Relaxed structures: R3m BaTiO3(11-20) on P-4m2 Si3Ge(112) [diamond structure (110)]

2 cells of BaTiO3(11-20) on 1 of Si3Ge(112), with [1-102] along [1-10]; the film is strained by −3.1% and −3.5% in the plane and +1.9% along its normal. The learned potential PET-MAD placed the film on the substrate, for up to three pairs of terminations. DFT then relaxed up to 6 Å on each side of the interface, with the rest of the substrate held and the rest of the film rigid, and the same atoms of each slab alone.

The strained slab of R3m BaTiO3(11-20) alone (14 Ba, 42 O and 14 Ti atoms), relaxed in r2SCAN+rVV10:
70
Lattice="5.4703 0 0 0 7.7543 0 0 0 33.6" pbc="T T F"
O 3.268 1.913 6.942
O 3.268 5.788 6.942
Ba 1.93 3.85 7.998
Ba 1.93 7.727 7.993
O 4.814 3.851 8.115
O 4.814 7.728 8.113
Ti 4.47 1.911 8.212
Ti 4.47 5.789 8.212
O 0.658 1.912 9.552
O 3.336 1.911 9.633
O 0.658 5.79 9.552
O 3.336 5.789 9.633
Ti 1.87 1.911 10.998
Ba 4.659 3.848 11.033
O 1.948 3.851 11.025
Ti 1.87 5.788 10.998
O 1.948 7.728 11.027
Ba 4.659 7.726 11.033
O 0.552 1.913 12.454
O 3.315 1.915 12.486
O 0.552 5.79 12.454
O 3.315 5.792 12.486
Ti 4.677 1.892 13.841
Ti 4.677 5.769 13.841
Ba 1.92 3.846 13.907
Ba 1.92 7.723 13.907
O 4.622 3.861 13.978
O 4.622 7.738 13.978
O 0.552 1.924 15.401
O 3.258 1.924 15.434
O 0.552 5.801 15.401
O 3.258 5.802 15.434
Ti 1.942 1.892 16.721
Ti 1.942 5.769 16.721
Ba 4.655 3.846 16.787
Ba 4.655 7.723 16.787
O 1.887 3.861 16.858
O 1.887 7.738 16.858
O 0.523 1.924 18.314
O 3.287 1.924 18.281
O 0.523 5.802 18.314
O 3.287 5.801 18.281
Ti 4.677 1.892 19.601
Ti 4.677 5.769 19.601
Ba 1.92 3.846 19.667
O 4.622 3.861 19.738
Ba 1.92 7.723 19.667
O 4.622 7.738 19.738
O 0.552 1.924 21.161
O 3.258 1.924 21.194
O 0.552 5.801 21.161
O 3.258 5.802 21.194
Ti 1.852 1.9 22.56
O 1.916 3.865 22.607
Ba 4.634 3.851 22.55
Ti 1.852 5.777 22.56
O 1.916 7.742 22.607
Ba 4.634 7.728 22.55
O 3.315 1.921 23.986
O 3.315 5.798 23.986
O 0.634 1.924 24.071
O 0.634 5.802 24.071
Ti 4.448 1.921 25.383
Ti 4.448 5.798 25.383
O 4.801 3.862 25.528
O 4.801 7.739 25.528
Ba 1.897 3.858 25.584
Ba 1.897 7.735 25.584
O 3.25 1.921 26.666
O 3.25 5.798 26.666
